Relaxed structures from a DFT study of SiH2Cl2 adsorbed on bare Ni(111)

They can include metastable forms and reference structures, such as a clean host or a free molecule. Learned potentials proposed many of the starting structures, and made any amorphous part.

A slab (Cl2H2Ni64Si, net moment 48.4 μB), relaxed in r2SCAN+rVV10 with the first 32 atoms held:
69
Lattice="9.8011 0 0 -4.9006 8.488 0 0 0 27" pbc="T T F"
Ni 0 1.415 5
Ni 2.45 1.415 5
Ni 4.901 1.415 5
Ni 7.351 1.415 5
Ni -1.225 3.537 5
Ni 1.225 3.537 5
Ni 3.675 3.537 5
Ni 6.126 3.537 5
Ni -2.45 5.659 5
Ni 0 5.659 5
Ni 2.45 5.659 5
Ni 4.901 5.659 5
Ni -3.675 7.781 5
Ni -1.225 7.781 5
Ni 1.225 7.781 5
Ni 3.675 7.781 5
Ni 1.225 0.707 7.001
Ni 3.675 0.707 7.001
Ni 6.126 0.707 7.001
Ni 8.576 0.707 7.001
Ni 0 2.829 7.001
Ni 2.45 2.829 7.001
Ni 4.901 2.829 7.001
Ni 7.351 2.829 7.001
Ni -1.225 4.951 7.001
Ni 1.225 4.951 7.001
Ni 3.675 4.951 7.001
Ni 6.126 4.951 7.001
Ni -2.45 7.073 7.001
Ni 0 7.073 7.001
Ni 2.45 7.073 7.001
Ni 4.901 7.073 7.001
Ni -1.209 2.112 8.983
Ni 1.249 2.118 8.996
Ni 3.679 2.116 8.995
Ni 6.136 2.117 8.966
Ni -2.445 4.234 8.994
Ni 0.023 4.247 9.021
Ni 2.462 4.234 8.985
Ni 4.902 4.224 8.996
Ni -3.666 6.357 8.987
Ni -1.206 6.365 8.994
Ni 1.236 6.359 8.992
Ni 3.677 6.354 8.981
Ni -4.884 8.483 8.984
Ni -2.413 8.476 9.031
Ni 0.006 8.481 8.995
Ni 2.441 8.47 9.02
Ni 4.977 1.415 10.95
Ni -0.012 1.403 10.971
Ni 7.387 1.409 10.973
Ni -1.22 3.508 10.973
Ni 1.22 3.536 10.988
Ni 6.152 3.524 10.98
Ni -2.471 5.622 10.963
Ni -0.003 5.608 11.007
Ni 2.49 5.654 10.974
Ni 4.93 5.664 10.972
Ni -3.689 7.74 10.973
Ni -1.228 7.765 11.043
Ni 1.283 7.781 11.026
Ni 3.699 7.774 10.971
Ni 2.394 1.354 11.057
Ni 3.69 3.57 11.062
H 2.529 4.3 11.951
H 2.175 1.296 12.582
Si 3.772 2.041 12.613
Cl 0.052 6.974 12.812
Cl 3.933 2.106 14.641

A slab (Cl2H2Ni64Si, net moment 49.5 μB), relaxed in r2SCAN+rVV10 with the first 32 atoms held:
69
Lattice="9.8011 0 0 -4.9006 8.488 0 0 0 27" pbc="T T F"
Ni 0 1.415 5
Ni 2.45 1.415 5
Ni 4.901 1.415 5
Ni 7.351 1.415 5
Ni -1.225 3.537 5
Ni 1.225 3.537 5
Ni 3.675 3.537 5
Ni 6.126 3.537 5
Ni -2.45 5.659 5
Ni 0 5.659 5
Ni 2.45 5.659 5
Ni 4.901 5.659 5
Ni -3.675 7.781 5
Ni -1.225 7.781 5
Ni 1.225 7.781 5
Ni 3.675 7.781 5
Ni 1.225 0.707 7.001
Ni 3.675 0.707 7.001
Ni 6.126 0.707 7.001
Ni 8.576 0.707 7.001
Ni 0 2.829 7.001
Ni 2.45 2.829 7.001
Ni 4.901 2.829 7.001
Ni 7.351 2.829 7.001
Ni -1.225 4.951 7.001
Ni 1.225 4.951 7.001
Ni 3.675 4.951 7.001
Ni 6.126 4.951 7.001
Ni -2.45 7.073 7.001
Ni 0 7.073 7.001
Ni 2.45 7.073 7.001
Ni 4.901 7.073 7.001
Ni -1.214 2.124 8.982
Ni 1.238 2.115 8.986
Ni 3.689 2.114 8.982
Ni 6.138 2.125 8.992
Ni -2.437 4.246 8.983
Ni 0.003 4.25 9
Ni 2.461 4.241 8.984
Ni 4.92 4.242 8.983
Ni -3.657 6.356 8.984
Ni 1.228 6.357 8.998
Ni 3.695 6.355 8.992
Ni -4.882 8.475 8.984
Ni -2.433 8.468 8.998
Ni 0.006 8.472 8.998
Ni 2.461 8.481 8.983
Ni -1.206 6.363 9.06
Ni 1.282 7.791 10.95
Ni 0.018 1.402 10.973
Ni 2.457 1.422 10.96
Ni 4.929 1.421 10.955
Ni 7.379 1.403 10.967
Ni -1.204 3.49 10.961
Ni 1.256 3.506 10.962
Ni 3.687 3.522 10.965
Ni 6.14 3.507 10.985
Ni 2.489 5.646 10.957
Ni 4.898 5.651 10.984
Ni -3.688 7.786 10.961
Ni 3.697 7.777 10.969
Ni -2.442 5.639 11.053
Ni 0.053 5.63 11.1
Ni -1.206 7.806 11.095
H 6.123 4.938 11.91
Si -1.443 6.217 12.911
Cl 0.517 5.437 13.478
Cl -1.152 8.316 13.464
H -2.198 5.79 14.11

A slab (Cl2H2Ni64Si, net moment 49.5 μB), relaxed in r2SCAN+rVV10 with the first 32 atoms held:
69
Lattice="9.8011 0 0 -4.9006 8.488 0 0 0 27" pbc="T T F"
Ni 0 1.415 5
Ni 2.45 1.415 5
Ni 4.901 1.415 5
Ni 7.351 1.415 5
Ni -1.225 3.537 5
Ni 1.225 3.537 5
Ni 3.675 3.537 5
Ni 6.126 3.537 5
Ni -2.45 5.659 5
Ni 0 5.659 5
Ni 2.45 5.659 5
Ni 4.901 5.659 5
Ni -3.675 7.781 5
Ni -1.225 7.781 5
Ni 1.225 7.781 5
Ni 3.675 7.781 5
Ni 1.225 0.707 7.001
Ni 3.675 0.707 7.001
Ni 6.126 0.707 7.001
Ni 8.576 0.707 7.001
Ni 0 2.829 7.001
Ni 2.45 2.829 7.001
Ni 4.901 2.829 7.001
Ni 7.351 2.829 7.001
Ni -1.225 4.951 7.001
Ni 1.225 4.951 7.001
Ni 3.675 4.951 7.001
Ni 6.126 4.951 7.001
Ni -2.45 7.073 7.001
Ni 0 7.073 7.001
Ni 2.45 7.073 7.001
Ni 4.901 7.073 7.001
Ni -1.214 2.111 8.979
Ni 1.237 2.121 8.983
Ni 3.689 2.12 8.982
Ni 6.137 2.111 8.982
Ni -2.438 4.237 8.98
Ni 0.02 4.24 8.984
Ni 2.462 4.246 8.982
Ni 4.903 4.24 8.985
Ni -3.671 6.357 8.989
Ni -1.206 6.357 8.99
Ni 1.241 6.367 9.013
Ni 3.68 6.365 9.015
Ni -2.439 8.483 8.99
Ni 0.019 8.475 8.991
Ni 2.462 8.463 9.037
Ni 4.902 8.475 8.994
Ni 0.024 1.427 10.95
Ni 2.47 1.392 10.963
Ni 4.916 1.426 10.952
Ni 7.37 1.445 10.958
Ni -1.208 3.53 10.966
Ni 1.238 3.515 10.984
Ni 3.706 3.512 10.985
Ni 6.148 3.53 10.967
Ni -2.431 5.64 10.975
Ni -0.015 5.633 10.968
Ni 4.955 5.631 10.97
Ni -3.634 7.766 10.96
Ni -1.23 7.767 10.963
Ni 2.468 5.628 11.058
Ni 1.21 7.787 11.091
Ni 3.727 7.786 11.094
H 2.48 4.216 11.916
Si 2.429 6.761 12.924
Cl 4.112 8.029 13.484
Cl 0.788 8.093 13.473
H 2.399 5.892 14.121

A slab (Cl2H2Ni64Si, net moment 49.5 μB), relaxed in r2SCAN+rVV10 with the first 32 atoms held:
69
Lattice="9.8011 0 0 -4.9006 8.488 0 0 0 27" pbc="T T F"
Ni 0 1.415 5
Ni 2.45 1.415 5
Ni 4.901 1.415 5
Ni 7.351 1.415 5
Ni -1.225 3.537 5
Ni 1.225 3.537 5
Ni 3.675 3.537 5
Ni 6.126 3.537 5
Ni -2.45 5.659 5
Ni 0 5.659 5
Ni 2.45 5.659 5
Ni 4.901 5.659 5
Ni -3.675 7.781 5
Ni -1.225 7.781 5
Ni 1.225 7.781 5
Ni 3.675 7.781 5
Ni 1.225 0.707 7.001
Ni 3.675 0.707 7.001
Ni 6.126 0.707 7.001
Ni 8.576 0.707 7.001
Ni 0 2.829 7.001
Ni 2.45 2.829 7.001
Ni 4.901 2.829 7.001
Ni 7.351 2.829 7.001
Ni -1.225 4.951 7.001
Ni 1.225 4.951 7.001
Ni 3.675 4.951 7.001
Ni 6.126 4.951 7.001
Ni -2.45 7.073 7.001
Ni 0 7.073 7.001
Ni 2.45 7.073 7.001
Ni 4.901 7.073 7.001
Ni 2.467 0.003 8.998
Ni 4.91 0.002 8.998
Ni -1.213 2.114 8.986
Ni 1.251 2.117 8.999
Ni 6.122 2.116 8.999
Ni 0.02 4.234 8.984
Ni 2.468 4.233 8.983
Ni 4.905 4.231 8.982
Ni 7.354 4.233 8.983
Ni -1.213 6.36 8.983
Ni 1.244 6.354 8.992
Ni 3.687 6.35 8.983
Ni 6.129 6.354 8.992
Ni -4.887 8.48 8.982
Ni 2.458 8.479 8.984
Ni 3.687 2.107 9.059
Ni -1.205 7.726 10.95
Ni -0.003 1.405 10.961
Ni 7.393 1.403 10.962
Ni -1.205 3.527 10.973
Ni 1.214 3.544 10.961
Ni 6.176 3.542 10.961
Ni -2.426 5.64 10.967
Ni 0.015 5.641 10.969
Ni 2.456 5.664 10.985
Ni 4.934 5.661 10.984
Ni -3.667 7.752 10.955
Ni 1.255 7.753 10.957
Ni 3.694 7.778 10.966
Ni 2.439 1.385 11.095
Ni 4.953 1.384 11.1
Ni 3.695 3.539 11.052
H 3.689 4.96 11.91
Si 3.699 2.386 12.91
Cl 2.04 1.07 13.463
Cl 5.36 1.088 13.478
H 3.683 3.254 14.109

A slab (Cl2H2Ni64Si, net moment 48.5 μB), relaxed in r2SCAN+rVV10 with the first 32 atoms held:
69
Lattice="9.8011 0 0 -4.9006 8.488 0 0 0 27" pbc="T T F"
Ni 0 1.415 5
Ni 2.45 1.415 5
Ni 4.901 1.415 5
Ni 7.351 1.415 5
Ni -1.225 3.537 5
Ni 1.225 3.537 5
Ni 3.675 3.537 5
Ni 6.126 3.537 5
Ni -2.45 5.659 5
Ni 0 5.659 5
Ni 2.45 5.659 5
Ni 4.901 5.659 5
Ni -3.675 7.781 5
Ni -1.225 7.781 5
Ni 1.225 7.781 5
Ni 3.675 7.781 5
Ni 1.225 0.707 7.001
Ni 3.675 0.707 7.001
Ni 6.126 0.707 7.001
Ni 8.576 0.707 7.001
Ni 0 2.829 7.001
Ni 2.45 2.829 7.001
Ni 4.901 2.829 7.001
Ni 7.351 2.829 7.001
Ni -1.225 4.951 7.001
Ni 1.225 4.951 7.001
Ni 3.675 4.951 7.001
Ni 6.126 4.951 7.001
Ni -2.45 7.073 7.001
Ni 0 7.073 7.001
Ni 2.45 7.073 7.001
Ni 4.901 7.073 7.001
Ni 2.464 0.004 9.009
Ni -1.207 2.136 9.023
Ni 1.246 2.114 8.992
Ni 3.683 2.114 9.018
Ni 6.135 2.123 8.977
Ni -2.444 4.236 8.996
Ni 0.002 4.244 8.979
Ni 2.474 4.232 8.979
Ni 4.917 4.234 8.98
Ni -3.654 6.348 9.018
Ni 1.226 6.333 9.034
Ni 3.68 6.346 8.982
Ni -1.214 6.353 8.99
Ni -4.892 8.483 8.981
Ni 0.012 8.486 8.989
Ni 2.46 8.479 8.979
Ni 1.228 3.53 10.929
Ni -0.002 1.386 10.969
Ni 4.953 1.378 10.99
Ni 7.379 1.379 10.972
Ni -1.211 3.491 11.019
Ni 6.137 3.51 10.972
Ni 2.476 5.644 11
Ni -2.478 5.679 11.008
Ni 0.036 5.672 11.031
Ni 4.912 5.672 10.967
Ni -3.679 7.774 10.967
Ni -1.201 7.803 10.954
Ni 1.26 7.771 10.973
Ni 3.685 7.762 10.967
Ni 2.452 1.381 11.103
Ni 3.723 3.544 11.052
H 4.918 2.849 11.937
Si 2.366 3.529 12.755
Cl -1.286 4.973 12.795
Cl 2.402 1.515 13.577
H 2.29 4.29 14.03

A slab (Cl2H2Ni64Si, net moment 48.8 μB), relaxed in r2SCAN+rVV10 with the first 32 atoms held:
69
Lattice="9.8011 0 0 -4.9006 8.488 0 0 0 27" pbc="T T F"
Ni 0 1.415 5
Ni 2.45 1.415 5
Ni 4.901 1.415 5
Ni 7.351 1.415 5
Ni -1.225 3.537 5
Ni 1.225 3.537 5
Ni 3.675 3.537 5
Ni 6.126 3.537 5
Ni -2.45 5.659 5
Ni 0 5.659 5
Ni 2.45 5.659 5
Ni 4.901 5.659 5
Ni -3.675 7.781 5
Ni -1.225 7.781 5
Ni 1.225 7.781 5
Ni 3.675 7.781 5
Ni 1.225 0.707 7.001
Ni 3.675 0.707 7.001
Ni 6.126 0.707 7.001
Ni 8.576 0.707 7.001
Ni 0 2.829 7.001
Ni 2.45 2.829 7.001
Ni 4.901 2.829 7.001
Ni 7.351 2.829 7.001
Ni -1.225 4.951 7.001
Ni 1.225 4.951 7.001
Ni 3.675 4.951 7.001
Ni 6.126 4.951 7.001
Ni -2.45 7.073 7.001
Ni 0 7.073 7.001
Ni 2.45 7.073 7.001
Ni 4.901 7.073 7.001
Ni 1.232 2.112 8.984
Ni 3.688 2.114 8.978
Ni 6.139 2.103 8.992
Ni 8.583 2.103 8.995
Ni -2.441 4.242 8.982
Ni 0.011 4.25 8.99
Ni 2.461 4.253 8.985
Ni 4.912 4.256 9.01
Ni -3.67 6.367 8.986
Ni -1.212 6.367 8.981
Ni 1.24 6.368 8.981
Ni 3.685 6.373 9.003
Ni -2.446 8.468 9.017
Ni 0.008 8.481 8.971
Ni 4.907 8.472 9.001
Ni 2.48 8.47 9.059
Ni 0.041 1.443 10.952
Ni 2.472 1.427 10.967
Ni 4.884 1.428 10.956
Ni -1.2 3.537 10.958
Ni 1.246 3.527 10.969
Ni 3.684 3.52 10.972
Ni 6.139 3.527 10.96
Ni -2.413 5.622 10.952
Ni 0.007 5.623 10.987
Ni 2.449 5.614 10.96
Ni 4.925 5.599 11.004
Ni -3.611 7.794 11.002
Ni -1.224 7.781 10.978
Ni 1.182 7.761 11.033
Ni 7.367 1.453 11.071
Ni 3.679 7.779 11.139
H 0 7.077 11.936
Cl 5.125 6.981 12.825
Si 2.268 8.263 12.799
Cl 7.295 1.757 13.62
H 2.241 7.496 14.071

A slab (Cl2H2Ni64Si, net moment 48.5 μB), relaxed in r2SCAN+rVV10 with the first 32 atoms held:
69
Lattice="9.8011 0 0 -4.9006 8.488 0 0 0 27" pbc="T T F"
Ni 0 1.415 5
Ni 2.45 1.415 5
Ni 4.901 1.415 5
Ni 7.351 1.415 5
Ni -1.225 3.537 5
Ni 1.225 3.537 5
Ni 3.675 3.537 5
Ni 6.126 3.537 5
Ni -2.45 5.659 5
Ni 0 5.659 5
Ni 2.45 5.659 5
Ni 4.901 5.659 5
Ni -3.675 7.781 5
Ni -1.225 7.781 5
Ni 1.225 7.781 5
Ni 3.675 7.781 5
Ni 1.225 0.707 7.001
Ni 3.675 0.707 7.001
Ni 6.126 0.707 7.001
Ni 8.576 0.707 7.001
Ni 0 2.829 7.001
Ni 2.45 2.829 7.001
Ni 4.901 2.829 7.001
Ni 7.351 2.829 7.001
Ni -1.225 4.951 7.001
Ni 1.225 4.951 7.001
Ni 3.675 4.951 7.001
Ni 6.126 4.951 7.001
Ni -2.45 7.073 7.001
Ni 0 7.073 7.001
Ni 2.45 7.073 7.001
Ni 4.901 7.073 7.001
Ni 2.452 0 8.979
Ni -1.203 2.105 9.018
Ni 1.237 2.109 8.99
Ni 3.676 2.09 9.034
Ni 6.131 2.102 8.982
Ni -2.441 4.239 8.981
Ni 0.014 4.248 9.009
Ni 2.462 4.242 8.99
Ni 4.91 4.235 8.979
Ni -3.657 6.381 9.023
Ni -1.204 6.358 8.992
Ni 1.233 6.359 9.018
Ni 3.685 6.367 8.977
Ni -4.894 8.48 8.996
Ni 0.023 8.476 8.979
Ni 2.467 8.478 8.98
Ni -1.222 7.775 10.929
Ni -0.028 1.435 11.007
Ni 2.486 1.429 11.03
Ni 4.926 1.4 11
Ni 7.363 1.429 10.967
Ni -1.229 3.53 10.967
Ni 3.711 3.527 10.973
Ni 6.135 3.519 10.967
Ni 1.249 3.559 10.954
Ni -2.451 5.63 10.969
Ni 2.503 5.623 10.989
Ni 4.929 5.623 10.971
Ni -3.661 7.736 11.018
Ni 3.687 7.755 10.972
Ni 0.002 5.625 11.103
Ni 1.274 7.789 11.051
H 2.467 7.094 11.936
Cl 1.164 0.729 12.795
Si -0.082 7.778 12.755
Cl -0.042 5.765 13.577
H 4.744 0.052 14.03

A slab (Cl2H2Ni64Si, net moment 37.6 μB), relaxed in rev-vdW-DF2 with the first 32 atoms held:
69
Lattice="9.8913 0 0 -4.9457 8.5661 0 0 0 27.2484" pbc="T T F"
Ni 0 1.428 5.046
Ni 2.472 1.428 5.046
Ni 4.946 1.428 5.046
Ni 7.419 1.428 5.046
Ni -1.236 3.57 5.046
Ni 1.236 3.57 5.046
Ni 3.709 3.57 5.046
Ni 6.182 3.57 5.046
Ni -2.473 5.711 5.046
Ni 0 5.711 5.046
Ni 2.473 5.711 5.046
Ni 4.946 5.711 5.046
Ni -3.709 7.853 5.046
Ni -1.236 7.853 5.046
Ni 1.236 7.853 5.046
Ni 3.709 7.853 5.046
Ni 1.236 0.714 7.065
Ni 3.709 0.714 7.065
Ni 6.182 0.714 7.065
Ni 8.655 0.714 7.065
Ni 0 2.855 7.065
Ni 2.472 2.855 7.065
Ni 4.946 2.855 7.065
Ni 7.419 2.855 7.065
Ni -1.236 4.997 7.065
Ni 1.236 4.997 7.065
Ni 3.709 4.997 7.065
Ni 6.182 4.997 7.065
Ni -2.473 7.138 7.065
Ni 0 7.138 7.065
Ni 2.473 7.138 7.065
Ni 4.946 7.138 7.065
Ni 0.011 -0.001 9.069
Ni -1.224 2.134 9.072
Ni 1.247 2.141 9.079
Ni 3.702 2.137 9.076
Ni 6.191 2.144 9.06
Ni 0.009 4.29 9.096
Ni 2.476 4.274 9.072
Ni 4.943 4.269 9.089
Ni 7.42 4.277 9.076
Ni -3.706 6.426 9.075
Ni -1.229 6.424 9.085
Ni 1.238 6.421 9.082
Ni 3.714 6.419 9.068
Ni -2.446 8.555 9.106
Ni 0.001 8.558 9.08
Ni 2.46 8.555 9.096
Ni 5.023 1.42 11.047
Ni -0.015 1.426 11.094
Ni 7.45 1.433 11.066
Ni -1.24 3.546 11.066
Ni 1.229 3.566 11.097
Ni 6.196 3.564 11.091
Ni -2.499 5.686 11.057
Ni -0.015 5.657 11.11
Ni 2.506 5.72 11.075
Ni 4.967 5.717 11.07
Ni -3.726 7.823 11.098
Ni -1.249 7.844 11.142
Ni 3.726 7.845 11.061
Ni 1.296 7.862 11.126
Ni 2.436 1.395 11.154
Ni 3.713 3.607 11.172
H 1.214 0.691 12.04
H 2.482 4.353 12.032
Si 3.827 2.061 12.711
Cl 0.069 7.057 12.874
Cl 3.789 1.992 14.757

A slab (Cl2H2Ni64Si, net moment 38.6 μB), relaxed in vdW-DF2 with the first 32 atoms held:
69
Lattice="10.2343 0 0 -5.1172 8.8632 0 0 0 28.1934" pbc="T T F"
Ni 0 1.478 5.221
Ni 2.558 1.478 5.221
Ni 5.118 1.478 5.221
Ni 7.676 1.478 5.221
Ni -1.279 3.693 5.221
Ni 1.279 3.693 5.221
Ni 3.837 3.693 5.221
Ni 6.397 3.693 5.221
Ni -2.558 5.909 5.221
Ni 0 5.909 5.221
Ni 2.558 5.909 5.221
Ni 5.118 5.909 5.221
Ni -3.837 8.125 5.221
Ni -1.279 8.125 5.221
Ni 1.279 8.125 5.221
Ni 3.837 8.125 5.221
Ni 1.279 0.738 7.31
Ni 3.837 0.738 7.31
Ni 6.397 0.738 7.31
Ni 8.955 0.738 7.31
Ni 0 2.954 7.31
Ni 2.558 2.954 7.31
Ni 5.118 2.954 7.31
Ni 7.676 2.954 7.31
Ni -1.279 5.17 7.31
Ni 1.279 5.17 7.31
Ni 3.837 5.17 7.31
Ni 6.397 5.17 7.31
Ni -2.558 7.386 7.31
Ni 0 7.386 7.31
Ni 2.558 7.386 7.31
Ni 5.118 7.386 7.31
Ni 2.584 0 9.442
Ni 5.117 0 9.403
Ni -1.273 2.211 9.375
Ni 1.297 2.209 9.411
Ni 3.83 2.212 9.404
Ni 6.398 2.214 9.368
Ni 0.008 4.444 9.413
Ni 2.564 4.421 9.385
Ni 5.106 4.415 9.399
Ni 7.674 4.424 9.379
Ni -1.273 6.65 9.389
Ni 1.277 6.646 9.399
Ni 3.836 6.642 9.378
Ni 6.396 6.644 9.376
Ni 2.535 8.848 9.417
Ni -5.111 8.862 9.378
Ni -0.037 1.473 11.446
Ni 7.699 1.486 11.448
Ni -1.292 3.667 11.446
Ni -2.6 5.876 11.427
Ni 5.135 5.919 11.448
Ni -3.877 8.088 11.448
Ni 3.854 8.123 11.446
Ni 5.187 1.487 11.456
Ni 1.253 3.695 11.472
Ni 6.409 3.692 11.452
Ni -0.031 5.846 11.495
Ni 2.597 5.915 11.454
Ni -1.317 8.102 11.499
Ni 1.345 8.144 11.519
Ni 2.47 1.412 11.588
Ni 3.848 3.737 11.601
H 2.548 4.501 12.387
H 2.441 1.381 13.198
Si 3.947 2.142 13.165
Cl 0.058 7.295 13.36
Cl 4.25 2.224 15.224
